Relaxed structures: P21/m PbTi3O7(001) on P63/mmc MoSe2(0001)

3 cells of PbTi3O7(001) on 8 of MoSe2(0001), with [100] along [11-20]; the film is strained by +0.5% and +0.4% in the plane and −0.2% along its normal. The learned potential PET-MAD placed the film on the substrate, for up to three pairs of terminations. DFT then relaxed up to 6 Å on each side of the interface, with the rest of the substrate held and the rest of the film rigid, and the same atoms of each slab alone.

The interface (32 Mo, 84 O, 12 Pb, 64 Se and 36 Ti atoms), relaxed in r2SCAN+rVV10:
228
Lattice="6.6199 0 0 0 11.466 0 0 0 60.48" pbc="T T F"
Se 1.66 0.955 7.307
Se 4.97 0.955 7.307
Se 0.005 3.822 7.307
Se 3.315 3.822 7.307
Se 1.66 6.688 7.307
Se 4.97 6.688 7.307
Se 0.005 9.555 7.307
Se 3.315 9.555 7.307
Mo 0.003 1.91 8.961
Mo 3.313 1.91 8.961
Mo 1.658 4.777 8.961
Mo 4.968 4.777 8.961
Mo 0.003 7.643 8.961
Mo 3.313 7.643 8.961
Mo 1.658 10.51 8.961
Mo 4.968 10.51 8.961
Se 1.657 0.954 10.61
Se 4.967 0.954 10.61
Se 0.002 3.82 10.61
Se 3.312 3.82 10.61
Se 1.657 6.687 10.61
Se 4.967 6.687 10.61
Se 0.002 9.553 10.61
Se 3.312 9.553 10.61
Se 0 1.911 13.895
Se 3.31 1.911 13.895
Se 1.655 4.777 13.895
Se 4.965 4.777 13.895
Se 0 7.644 13.895
Se 3.31 7.644 13.895
Se 1.655 10.51 13.895
Se 4.965 10.51 13.895
Mo 1.655 0.956 15.554
Mo 4.965 0.956 15.554
Mo 0 3.822 15.554
Mo 3.31 3.822 15.554
Mo 1.655 6.688 15.554
Mo 4.965 6.688 15.554
Mo 0 9.555 15.554
Mo 3.31 9.555 15.554
Se 0 1.911 17.214
Se 3.31 1.911 17.214
Se 1.655 4.777 17.214
Se 4.965 4.777 17.214
Se 0 7.644 17.214
Se 3.31 7.644 17.214
Se 1.655 10.51 17.214
Se 4.965 10.51 17.214
Se 1.655 0.956 20.458
Se 4.965 0.956 20.458
Se 0 3.822 20.458
Se 3.31 3.822 20.458
Se 1.655 6.688 20.458
Se 4.965 6.688 20.458
Se 0 9.555 20.458
Se 3.31 9.555 20.458
Mo 0 1.911 22.117
Mo 3.31 1.911 22.117
Mo 1.655 4.777 22.117
Mo 4.965 4.777 22.117
Mo 0 7.644 22.117
Mo 3.31 7.644 22.117
Mo 1.655 10.51 22.117
Mo 4.965 10.51 22.117
Se 1.655 0.956 23.777
Se 4.965 0.956 23.777
Se 0 3.822 23.777
Se 3.31 3.822 23.777
Se 1.655 6.688 23.777
Se 4.965 6.688 23.777
Se 0 9.555 23.777
Se 3.31 9.555 23.777
Se 3.303 1.925 27.024
Se 6.61 1.922 27.024
Se 1.646 4.773 27.024
Se 4.958 4.775 27.018
Se 3.296 7.65 26.998
Se 6.607 7.654 26.995
Se 1.652 10.533 27.008
Se 4.955 10.529 27.001
Mo 1.648 0.97 28.676
Mo 4.955 0.959 28.677
Mo 3.308 3.831 28.684
Mo 6.607 3.827 28.687
Mo 1.643 6.698 28.655
Mo 4.949 6.694 28.655
Mo 3.306 9.564 28.656
Mo 6.61 9.575 28.651
Se 3.303 1.919 30.343
Se 6.607 1.91 30.332
Se 1.648 4.788 30.338
Se 4.958 4.8 30.34
Se 3.292 7.656 30.313
Se 6.601 7.668 30.272
Se 1.659 10.515 30.322
Se 4.955 10.507 30.319
O 6.59 3.531 33.037
O 6.57 11.156 33.023
O 6.613 7.295 33.098
O 3.642 3.515 33.532
O 3.633 11.15 33.531
O 3.651 7.319 33.578
Ti 1.657 3.512 33.697
Ti 1.645 11.146 33.67
Ti 1.681 7.324 33.754
O 1.711 1.595 33.974
O 1.735 5.414 34.025
O 1.715 9.24 33.996
Ti 5.208 3.508 34.323
Ti 5.201 11.154 34.32
Ti 5.221 7.324 34.36
O 5.546 1.598 34.878
O 5.566 5.414 34.91
O 5.56 9.239 34.897
O 0.992 3.498 35.481
O 1.02 7.331 35.526
O 0.982 11.154 35.461
Ti 1.139 1.59 35.894
Ti 1.14 5.404 35.918
Ti 1.137 9.257 35.908
O 4.697 3.502 36.313
O 4.699 7.329 36.333
O 4.703 11.155 36.311
O 2.739 1.589 36.594
O 2.74 5.403 36.62
O 2.741 9.265 36.602
Ti 4.683 1.597 36.764
Ti 4.679 5.412 36.769
Ti 4.68 9.248 36.767
O 0.014 1.588 37.402
O 0.011 5.401 37.417
O 0.014 9.25 37.411
O 4.414 1.596 38.587
O 4.414 5.418 38.587
O 4.414 9.24 38.587
Pb 2.69 3.498 38.841
Pb 2.69 7.32 38.841
Pb 2.69 11.142 38.841
Ti 6.296 1.571 39.366
Ti 6.296 5.393 39.366
Ti 6.296 9.215 39.366
O 6.075 3.51 39.652
O 6.075 7.332 39.652
O 6.075 11.154 39.652
O 1.459 1.62 39.849
O 1.459 5.442 39.849
O 1.459 9.264 39.849
O 3.514 3.473 41.028
O 3.514 7.295 41.028
O 3.514 11.117 41.028
O 5.515 1.59 41.222
O 5.515 5.412 41.222
O 5.515 9.234 41.222
Ti 5.299 3.533 41.506
Ti 5.299 7.356 41.506
Ti 5.299 11.178 41.506
Pb 2.283 1.612 42.037
Pb 2.283 5.434 42.037
Pb 2.283 9.256 42.037
O 0.558 3.498 42.29
O 0.558 7.32 42.29
O 0.558 11.142 42.29
O 4.931 3.51 43.469
O 4.931 7.332 43.469
O 4.931 11.154 43.469
Ti 0.284 3.476 44.088
Ti 0.284 7.298 44.088
Ti 0.284 11.12 44.088
O 2.221 3.473 44.349
O 2.221 7.295 44.349
O 2.221 11.117 44.349
O 0.212 1.582 44.488
O 0.212 5.404 44.488
O 0.212 9.226 44.488
Ti 3.842 3.537 45.044
Ti 3.842 7.359 45.044
Ti 3.842 11.181 45.044
O 4.099 1.606 45.505
O 4.099 5.428 45.505
O 4.099 9.25 45.505
O 5.96 3.495 45.962
O 5.96 7.317 45.962
O 5.96 11.139 45.962
Ti 6.214 1.562 46.42
Ti 6.214 5.384 46.42
Ti 6.214 9.206 46.42
O 3.227 3.519 46.975
O 3.227 7.341 46.975
O 3.227 11.163 46.975
O 1.219 1.621 47.113
O 1.219 5.443 47.113
O 1.219 9.265 47.113
Ti 3.148 1.628 47.375
Ti 3.148 5.45 47.375
Ti 3.148 9.273 47.375
O 5.145 1.598 47.991
O 5.145 5.42 47.991
O 5.145 9.242 47.991
O 2.906 1.614 49.17
O 2.906 5.436 49.17
O 2.906 9.258 49.17
Pb 1.248 3.518 49.766
Pb 1.248 7.34 49.766
Pb 1.248 11.162 49.766
Ti 4.803 1.602 49.885
Ti 4.803 5.424 49.885
Ti 4.803 9.246 49.885
O 4.58 3.517 50.152
O 4.58 7.338 50.152
O 4.58 11.16 50.152
O 6.545 1.608 50.598
O 6.545 5.43 50.598
O 6.545 9.252 50.598
O 4.026 1.605 51.685
O 4.026 5.427 51.685
O 4.026 9.249 51.685
O 2.007 3.511 51.994
Ti 3.831 3.514 51.96
O 2.007 7.333 51.994
Ti 3.831 7.336 51.96
O 2.007 11.155 51.994
Ti 3.831 11.158 51.96
Pb 0.035 1.613 52.915
Pb 0.035 5.435 52.915
Pb 0.035 9.257 52.915
O 5.192 3.517 53.178
O 5.192 7.339 53.178
O 5.192 11.161 53.178

The strained slab of P21/m PbTi3O7(001) alone (84 O, 12 Pb and 36 Ti atoms), relaxed in r2SCAN+rVV10:
132
Lattice="6.6199 0 0 0 11.466 0 0 0 33.6" pbc="T T F"
O 0.024 3.51 6.726
O 0.024 7.332 6.727
O 0.024 11.154 6.726
O 3.662 3.51 7.22
O 3.662 7.332 7.221
O 3.662 11.153 7.221
Ti 1.678 3.508 7.43
Ti 1.679 7.33 7.43
Ti 1.678 11.152 7.43
O 1.748 1.598 7.721
O 1.748 5.42 7.721
O 1.748 9.242 7.721
Ti 5.231 3.51 8.001
Ti 5.231 7.332 8.001
Ti 5.231 11.154 8.001
O 5.569 1.599 8.575
O 5.57 5.421 8.576
O 5.57 9.243 8.576
O 0.991 3.509 9.199
O 0.992 7.331 9.199
O 0.991 11.153 9.199
Ti 1.141 1.598 9.61
Ti 1.14 5.42 9.61
Ti 1.14 9.242 9.61
O 4.699 3.51 9.989
O 4.698 7.332 9.989
O 4.699 11.154 9.989
O 2.739 1.601 10.317
O 2.739 5.422 10.317
O 2.739 9.245 10.316
Ti 4.681 1.599 10.451
Ti 4.681 5.421 10.451
Ti 4.68 9.243 10.451
O 0.006 1.594 11.103
O 0.006 5.416 11.103
O 0.006 9.238 11.103
O 4.415 1.598 12.276
O 4.415 5.42 12.276
O 4.415 9.242 12.276
Pb 2.691 3.5 12.53
Pb 2.691 7.322 12.53
Pb 2.691 11.144 12.53
Ti 6.296 1.573 13.055
Ti 6.296 5.394 13.055
Ti 6.296 9.216 13.055
O 6.076 3.511 13.341
O 6.076 7.333 13.341
O 6.076 11.156 13.341
O 1.459 1.622 13.538
O 1.459 5.444 13.538
O 1.459 9.266 13.538
O 3.515 3.475 14.717
O 3.515 7.297 14.717
O 3.515 11.119 14.717
O 5.515 1.592 14.911
O 5.515 5.414 14.911
O 5.515 9.236 14.911
Ti 5.299 3.535 15.195
Ti 5.299 7.357 15.195
Ti 5.299 11.179 15.195
Pb 2.284 1.614 15.726
Pb 2.284 5.436 15.726
Pb 2.284 9.258 15.726
O 0.558 3.5 15.979
O 0.558 7.322 15.979
O 0.558 11.144 15.979
O 4.931 3.512 17.158
O 4.931 7.334 17.158
O 4.931 11.156 17.158
Ti 0.285 3.478 17.777
Ti 0.285 7.3 17.777
Ti 0.285 11.122 17.777
O 2.221 3.475 18.038
O 2.221 7.297 18.038
O 2.221 11.119 18.038
O 0.212 1.584 18.177
O 0.212 5.406 18.177
O 0.212 9.228 18.177
Ti 3.842 3.539 18.733
Ti 3.842 7.361 18.733
Ti 3.842 11.183 18.733
O 4.1 1.608 19.194
O 4.1 5.43 19.194
O 4.1 9.252 19.194
O 5.961 3.497 19.651
O 5.961 7.319 19.651
O 5.961 11.141 19.651
Ti 6.214 1.564 20.109
Ti 6.214 5.386 20.109
Ti 6.214 9.208 20.109
O 3.227 3.521 20.664
O 3.227 7.343 20.664
O 3.227 11.165 20.664
O 1.219 1.623 20.802
O 1.219 5.445 20.802
O 1.219 9.267 20.802
Ti 3.148 1.63 21.064
Ti 3.148 5.452 21.064
Ti 3.148 9.274 21.064
O 5.145 1.6 21.68
O 5.145 5.422 21.68
O 5.145 9.244 21.68
O 2.907 1.615 22.859
O 2.907 5.438 22.859
O 2.907 9.259 22.859
Pb 1.249 3.52 23.455
Pb 1.249 7.342 23.455
Pb 1.249 11.164 23.455
Ti 4.803 1.604 23.574
Ti 4.803 5.426 23.574
Ti 4.803 9.248 23.574
O 4.581 3.518 23.841
O 4.581 7.34 23.841
O 4.581 11.162 23.841
O 6.545 1.61 24.287
O 6.545 5.432 24.287
O 6.545 9.254 24.287
O 4.026 1.607 25.375
O 4.026 5.428 25.375
O 4.026 9.251 25.375
Ti 3.831 3.516 25.649
Ti 3.831 7.338 25.649
Ti 3.831 11.16 25.649
O 2.008 3.513 25.683
O 2.008 7.335 25.683
O 2.008 11.157 25.683
Pb 0.035 1.615 26.604
Pb 0.035 5.437 26.604
Pb 0.035 9.259 26.604
O 5.193 3.519 26.867
O 5.193 7.341 26.867
O 5.193 11.163 26.867

The interface (32 Mo, 84 O, 12 Pb, 64 Se and 36 Ti atoms), relaxed in r2SCAN+rVV10:
228
Lattice="6.6199 0 0 0 11.466 0 0 0 60.48" pbc="T T F"
Se 1.66 0.955 7.181
Se 4.97 0.955 7.181
Se 0.005 3.822 7.181
Se 3.315 3.822 7.181
Se 1.66 6.688 7.181
Se 4.97 6.688 7.181
Se 0.005 9.555 7.181
Se 3.315 9.555 7.181
Mo 0.003 1.91 8.836
Mo 3.313 1.91 8.836
Mo 1.658 4.777 8.836
Mo 4.968 4.777 8.836
Mo 0.003 7.643 8.836
Mo 3.313 7.643 8.836
Mo 1.658 10.51 8.836
Mo 4.968 10.51 8.836
Se 1.657 0.954 10.485
Se 4.967 0.954 10.485
Se 0.002 3.82 10.485
Se 3.312 3.82 10.485
Se 1.657 6.687 10.485
Se 4.967 6.687 10.485
Se 0.002 9.553 10.485
Se 3.312 9.553 10.485
Se 0 1.911 13.77
Se 3.31 1.911 13.77
Se 1.655 4.777 13.77
Se 4.965 4.777 13.77
Se 0 7.644 13.77
Se 3.31 7.644 13.77
Se 1.655 10.51 13.77
Se 4.965 10.51 13.77
Mo 1.655 0.956 15.429
Mo 4.965 0.956 15.429
Mo 0 3.822 15.429
Mo 3.31 3.822 15.429
Mo 1.655 6.688 15.429
Mo 4.965 6.688 15.429
Mo 0 9.555 15.429
Mo 3.31 9.555 15.429
Se 0 1.911 17.088
Se 3.31 1.911 17.088
Se 1.655 4.777 17.088
Se 4.965 4.777 17.088
Se 0 7.644 17.088
Se 3.31 7.644 17.088
Se 1.655 10.51 17.088
Se 4.965 10.51 17.088
Se 1.655 0.956 20.333
Se 4.965 0.956 20.333
Se 0 3.822 20.333
Se 3.31 3.822 20.333
Se 1.655 6.688 20.333
Se 4.965 6.688 20.333
Se 0 9.555 20.333
Se 3.31 9.555 20.333
Mo 0 1.911 21.992
Mo 3.31 1.911 21.992
Mo 1.655 4.777 21.992
Mo 4.965 4.777 21.992
Mo 0 7.644 21.992
Mo 3.31 7.644 21.992
Mo 1.655 10.51 21.992
Mo 4.965 10.51 21.992
Se 1.655 0.956 23.651
Se 4.965 0.956 23.651
Se 0 3.822 23.651
Se 3.31 3.822 23.651
Se 1.655 6.688 23.651
Se 4.965 6.688 23.651
Se 0 9.555 23.651
Se 3.31 9.555 23.651
Se 3.277 1.929 26.9
Se 6.592 1.931 26.9
Se 1.622 4.795 26.895
Se 4.933 4.793 26.902
Se 3.28 7.665 26.892
Se 6.594 7.668 26.894
Se 1.63 10.534 26.894
Se 4.938 10.533 26.9
Mo 4.933 6.717 28.547
Mo 1.626 0.972 28.559
Mo 4.935 0.979 28.554
Mo 3.266 3.837 28.555
Mo 6.596 3.84 28.559
Mo 1.628 6.707 28.552
Mo 3.279 9.572 28.551
Mo 6.599 9.582 28.552
Se 3.278 1.929 30.224
Se 6.589 1.927 30.212
Se 1.623 4.804 30.221
Se 4.923 4.8 30.187
Se 3.278 7.664 30.218
Se 6.594 7.669 30.192
Se 1.636 10.528 30.214
Se 4.936 10.531 30.209
O 0.82 3.071 33.028
O 0.619 6.771 33.2
O 0.455 10.542 33.264
Pb 5.885 4.813 33.433
Pb 5.299 0.906 33.548
Pb 5.631 8.598 33.454
Ti 1.989 2.942 34.349
O 3.785 10.687 34.299
O 3.844 2.855 34.359
Ti 2.003 6.782 34.405
O 3.833 6.8 34.359
Ti 1.875 10.606 34.366
O 1.737 1.042 34.644
O 1.828 4.87 34.689
O 1.825 8.696 34.672
O 5.83 1 35.792
O 5.887 4.871 35.793
O 5.875 8.665 35.762
O 1.165 2.947 36.161
O 1.24 6.778 36.196
O 1.2 10.598 36.18
Ti 0.976 1.058 36.445
Ti 1.013 4.858 36.464
Ti 1.001 8.688 36.458
Pb 4.552 2.955 36.629
Pb 4.561 6.75 36.608
Pb 4.503 10.571 36.635
O 2.881 1.035 37.17
O 2.903 4.825 37.178
O 2.892 8.687 37.18
O 0.651 1.048 38.356
O 0.665 4.873 38.363
O 0.654 8.693 38.355
Ti 2.643 1.017 38.976
Ti 2.643 4.839 38.976
Ti 2.643 8.661 38.976
O 4.579 1.014 39.237
O 4.579 4.836 39.237
O 4.579 8.658 39.237
O 2.571 2.945 39.376
O 2.571 6.767 39.376
O 2.571 10.589 39.376
Ti 6.2 1.078 39.931
Ti 6.2 4.9 39.931
Ti 6.2 8.722 39.931
O 6.458 2.969 40.393
O 6.458 6.791 40.393
O 6.458 10.613 40.393
O 1.699 1.036 40.85
O 1.699 4.858 40.85
O 1.699 8.68 40.85
Ti 1.953 2.925 41.308
Ti 1.953 6.747 41.308
Ti 1.953 10.569 41.308
O 5.585 1.06 41.863
O 5.585 4.882 41.863
O 5.585 8.704 41.863
O 3.578 2.984 42.001
O 3.578 6.806 42.001
O 3.578 10.628 42.001
Ti 5.507 2.991 42.263
Ti 5.507 6.813 42.263
Ti 5.507 10.636 42.263
O 0.87 2.957 42.884
O 0.87 6.779 42.884
O 0.87 10.601 42.884
O 5.24 2.959 44.062
O 5.24 6.781 44.062
O 5.24 10.603 44.062
Pb 3.516 1.039 44.316
Pb 3.516 4.861 44.316
Pb 3.516 8.683 44.316
Ti 0.501 2.934 44.841
Ti 0.501 6.756 44.841
Ti 0.501 10.578 44.841
O 0.281 1.051 45.127
O 0.281 4.873 45.127
O 0.281 8.695 45.127
O 2.284 2.983 45.324
O 2.284 6.805 45.324
O 2.284 10.627 45.324
O 4.34 1.014 46.503
O 4.34 4.836 46.503
O 4.34 8.658 46.503
O 6.341 2.953 46.697
O 6.341 6.775 46.697
O 6.341 10.597 46.697
Ti 6.125 1.074 46.981
Ti 6.125 4.896 46.981
Ti 6.125 8.719 46.981
Pb 3.109 2.975 47.512
Pb 3.109 6.797 47.512
Pb 3.109 10.619 47.512
O 1.383 1.039 47.765
O 1.383 4.861 47.765
O 1.383 8.683 47.765
O 5.798 1.058 48.929
O 5.798 4.88 48.929
O 5.798 8.701 48.929
Ti 1.136 1.042 49.589
Ti 1.136 4.864 49.589
Ti 1.136 8.686 49.589
O 3.07 1.05 49.709
O 3.07 4.872 49.709
O 3.07 8.694 49.709
O 1.111 2.962 50.046
O 1.111 6.784 50.046
O 1.111 10.606 50.046
Ti 4.668 1.053 50.42
Ti 4.668 4.875 50.42
Ti 4.668 8.697 50.42
O 4.813 2.964 50.822
O 4.813 6.786 50.822
O 4.813 10.608 50.822
O 0.24 1.051 51.466
O 0.24 4.873 51.466
O 0.24 8.695 51.466
Ti 0.562 2.962 52.038
Ti 0.562 6.784 52.038
Ti 0.562 10.606 52.038
O 4.043 1.052 52.3
O 4.043 4.873 52.3
O 4.043 8.695 52.3
Ti 4.102 2.969 52.585
Ti 4.102 6.791 52.585
Ti 4.102 10.613 52.585
O 2.139 2.96 52.826
O 2.139 6.782 52.826
O 2.139 10.604 52.826
O 5.754 2.96 53.303
O 5.754 6.782 53.303
O 5.754 10.604 53.303

The strained slab of P21/m PbTi3O7(001) alone (84 O, 12 Pb and 36 Ti atoms), relaxed in r2SCAN+rVV10:
132
Lattice="6.6199 0 0 0 11.466 0 0 0 33.6" pbc="T T F"
O 0.566 2.951 6.751
O 0.566 6.772 6.751
O 0.566 10.595 6.751
Pb 5.729 1.038 6.998
Pb 5.729 4.86 6.998
Pb 5.729 8.682 6.998
O 3.785 2.95 7.914
O 3.785 6.773 7.914
O 3.785 10.595 7.914
Ti 1.954 2.951 7.951
Ti 1.954 6.773 7.951
Ti 1.954 10.595 7.951
O 1.759 1.04 8.216
O 1.759 4.862 8.216
O 1.759 8.684 8.216
O 5.869 1.036 9.311
O 5.869 4.858 9.311
O 5.869 8.68 9.312
O 1.215 2.95 9.754
O 1.215 6.772 9.754
O 1.215 10.594 9.754
Ti 0.99 1.042 10.022
Ti 0.99 4.864 10.022
Ti 0.99 8.686 10.022
Pb 4.529 2.951 10.147
Pb 4.529 6.773 10.147
Pb 4.529 10.595 10.147
O 2.885 1.032 10.733
O 2.885 4.854 10.733
O 2.885 8.676 10.733
O 0.647 1.048 11.915
O 0.647 4.87 11.915
O 0.647 8.692 11.915
Ti 2.637 1.02 12.535
Ti 2.637 4.842 12.535
Ti 2.637 8.664 12.535
O 4.573 1.017 12.795
O 4.573 4.839 12.795
O 4.573 8.661 12.795
O 2.564 2.948 12.935
O 2.564 6.77 12.935
O 2.564 10.592 12.935
Ti 6.194 1.081 13.49
Ti 6.194 4.903 13.49
Ti 6.194 8.725 13.49
O 6.451 2.972 13.952
O 6.451 6.794 13.952
O 6.451 10.616 13.952
O 1.692 1.039 14.408
O 1.692 4.861 14.408
O 1.692 8.683 14.408
Ti 1.946 2.928 14.866
Ti 1.946 6.75 14.866
Ti 1.946 10.572 14.866
O 5.579 1.062 15.422
O 5.579 4.885 15.422
O 5.579 8.707 15.422
O 3.571 2.987 15.56
O 3.571 6.809 15.56
O 3.571 10.631 15.56
Ti 5.5 2.994 15.821
Ti 5.5 6.816 15.821
Ti 5.5 10.638 15.821
O 0.864 2.96 16.443
O 0.864 6.782 16.443
O 0.864 10.604 16.443
O 5.233 2.962 17.621
O 5.233 6.784 17.621
O 5.233 10.606 17.621
Pb 3.509 1.042 17.875
Pb 3.509 4.864 17.875
Pb 3.509 8.686 17.875
Ti 0.495 2.936 18.4
Ti 0.495 6.758 18.4
Ti 0.495 10.58 18.4
O 0.274 1.053 18.686
O 0.274 4.875 18.686
O 0.274 8.697 18.686
O 2.278 2.986 18.883
O 2.278 6.807 18.883
O 2.278 10.629 18.883
O 4.333 1.017 20.062
O 4.333 4.839 20.062
O 4.333 8.661 20.062
O 6.334 2.956 20.256
O 6.334 6.778 20.256
O 6.334 10.6 20.256
Ti 6.118 1.077 20.54
Ti 6.118 4.899 20.54
Ti 6.118 8.721 20.54
Pb 3.102 2.978 21.071
Pb 3.102 6.8 21.071
Pb 3.102 10.622 21.071
O 1.377 1.042 21.324
O 1.377 4.864 21.324
O 1.377 8.686 21.324
O 5.792 1.06 22.488
O 5.792 4.882 22.488
O 5.792 8.704 22.488
Ti 1.129 1.045 23.147
Ti 1.129 4.867 23.147
Ti 1.129 8.689 23.147
O 3.063 1.053 23.268
O 3.063 4.875 23.268
O 3.063 8.697 23.268
O 1.104 2.965 23.604
O 1.104 6.787 23.604
O 1.104 10.609 23.604
Ti 4.662 1.056 23.979
Ti 4.662 4.878 23.979
Ti 4.662 8.7 23.979
O 4.806 2.967 24.381
O 4.806 6.789 24.381
O 4.806 10.611 24.381
O 0.233 1.053 25.024
O 0.233 4.875 25.024
O 0.233 8.697 25.024
Ti 0.555 2.965 25.597
Ti 0.555 6.787 25.597
Ti 0.555 10.609 25.597
O 4.036 1.054 25.859
O 4.036 4.876 25.859
O 4.036 8.698 25.859
Ti 4.096 2.972 26.144
Ti 4.096 6.794 26.144
Ti 4.096 10.616 26.144
O 2.132 2.963 26.384
O 2.132 6.785 26.384
O 2.132 10.607 26.384
O 5.748 2.963 26.862
O 5.748 6.785 26.862
O 5.748 10.607 26.862
